Relaxed structures: Si0.5Ge0.5/Si0.125Ge0.875 on Si0.5Ge0.5(001)

Each layer is strained to the substrate's lattice, and an alloy is one quasirandom cell.

A superlattice of the two layers (Ge63Si33), relaxed in r2SCAN:
96
Lattice="7.8362 0 0 0 7.8362 0 0 0 33.6109" pbc="T T T"
Ge 3.916 0.028 0.702
Si 0.006 3.919 0.712
Si 3.91 3.892 0.664
Ge 0 7.834 0.742
Si 1.972 3.936 2.029
Si 5.863 3.891 2.017
Si 5.864 0.025 2.096
Si 1.971 7.817 2.098
Ge 1.983 1.976 3.429
Si 5.851 1.979 3.413
Si 1.991 5.858 3.41
Ge 5.845 5.856 3.415
Si 3.949 1.991 4.801
Ge 7.801 1.992 4.813
Ge 0.032 5.843 4.802
Si 3.889 5.844 4.802
Ge 3.919 -0.001 6.154
Si 0 3.92 6.213
Si 3.918 3.918 6.157
Ge 7.835 7.833 6.215
Ge 1.978 0.03 7.627
Ge 1.975 3.887 7.565
Ge 5.861 3.95 7.565
Ge 5.858 7.804 7.628
Si 1.991 1.98 9.008
Ge 5.847 1.978 9.006
Ge 1.99 5.856 9.008
Si 5.845 5.856 9.007
Ge 0.031 1.994 10.387
Si 3.891 1.995 10.389
Si 3.947 5.841 10.388
Ge 7.803 5.842 10.387
Ge 3.919 7.835 11.735
Ge 0 -0.001 11.795
Si 3.921 3.919 11.763
Si 7.834 3.918 11.807
Si 5.86 0.029 13.142
Si 1.969 3.949 13.115
Si 5.868 3.889 13.128
Si 1.977 7.805 13.14
Ge 1.988 1.961 14.475
Si 5.85 1.955 14.497
Si 1.985 5.875 14.49
Ge 5.852 5.882 14.491
Ge 7.817 1.93 15.878
Si 3.936 1.957 15.864
Ge 0.031 5.905 15.891
Si 3.891 5.879 15.865
Ge 3.917 3.918 17.236
Si 0.028 0.008 17.302
Ge 3.89 0 17.252
Ge 0.001 3.91 17.289
Si 1.947 0.011 18.667
Ge 5.892 0 18.664
Ge 1.973 3.907 18.695
Ge 5.863 3.92 18.694
Ge 1.989 1.925 20.109
Ge 5.846 1.953 20.121
Ge 1.958 5.91 20.076
Ge 5.876 5.885 20.111
Ge 0.002 1.955 21.521
Si 3.915 1.95 21.527
Ge 0.007 5.882 21.534
Ge 3.91 5.887 21.527
Ge 3.918 0.029 22.94
Ge 3.914 3.891 22.933
Ge 0 0.008 22.966
Ge 0.004 3.911 22.96
Ge 1.967 0.011 24.385
Ge 5.869 0.01 24.384
Ge 1.963 3.908 24.392
Ge 5.873 3.909 24.392
Ge 1.983 1.954 25.84
Ge 5.854 1.95 25.845
Ge 1.959 5.883 25.808
Ge 5.878 5.887 25.814
Si 3.914 1.952 27.24
Ge 3.915 5.885 27.239
Ge 0.005 1.927 27.261
Ge 0.004 5.911 27.262
Ge 3.918 3.89 28.63
Si 0.026 0.006 28.687
Ge 3.891 0.029 28.663
Ge 0 3.913 28.658
Si 1.939 0.008 30.063
Ge 5.899 0.013 30.064
Ge 1.966 3.911 30.074
Ge 5.87 3.906 30.075
Ge 1.978 1.932 31.492
Ge 5.857 1.959 31.528
Ge 1.958 5.905 31.468
Ge 5.877 5.877 31.483
Ge 0.012 1.978 32.933
Si 3.906 1.97 32.909
Ge 0 5.858 32.92
Ge 3.917 5.865 32.908
